Relaxed crystal structures

Ti2Ga3Al (Cmmm), relaxed in r2SCAN:
{"group": "Cmmm", "cell": {"a": 3.826, "b": 12.141, "c": 3.978}, "sites": [["Ti", "4i", 0, 0.3456, 0], ["Ga", "2a", 0, 0, 0], ["Ga", "4j", 0, 0.1746, 0.5], ["Al", "2c", 0.5, 0, 0.5]]}

Ti5Al2Sn (I4/mmm), relaxed in r2SCAN:
{"group": "I4/mmm", "cell": {"a": 4.05, "c": 16.57}, "sites": [["Ti", "2a", 0, 0, 0], ["Ti", "8g", 0, 0.5, 0.1311], ["Al", "4e", 0, 0, 0.2489], ["Sn", "2b", 0, 0, 0.5]]}

YTi2Al4 (I4/mmm), relaxed in r2SCAN:
{"group": "I4/mmm", "cell": {"a": 6.859, "c": 5.471}, "sites": [["Y", "2a", 0, 0, 0], ["Ti", "4d", 0, 0.5, 0.25], ["Al", "8h", 0.3051, 0.3051, 0]]}

Ti5Al2Sn (Fmmm), relaxed in r2SCAN:
{"group": "Fmmm", "cell": {"a": 14.931, "b": 14.809, "c": 5.056}, "sites": [["Ti", "8i", 0, 0, 0.2565], ["Ti", "16o", 0.1, 0.1807, 0], ["Ti", "16o", 0.3277, 0.1033, 0], ["Al", "8f", 0.25, 0.25, 0.25], ["Al", "8h", 0, 0.3369, 0], ["Sn", "8g", 0.1663, 0, 0]]}

Ti2Ga3Al (I-4m2), relaxed in r2SCAN:
{"group": "I-4m2", "cell": {"a": 3.913, "c": 24.13}, "sites": [["Ti", "4e", 0, 0, 0.0763], ["Ti", "4f", 0, 0.5, 0.3279], ["Al", "4e", 0, 0, 0.2499], ["Ga", "4f", 0, 0.5, 0.5006], ["Ga", "4e", 0, 0, 0.4113], ["Ga", "4f", 0, 0.5, 0.6645]]}
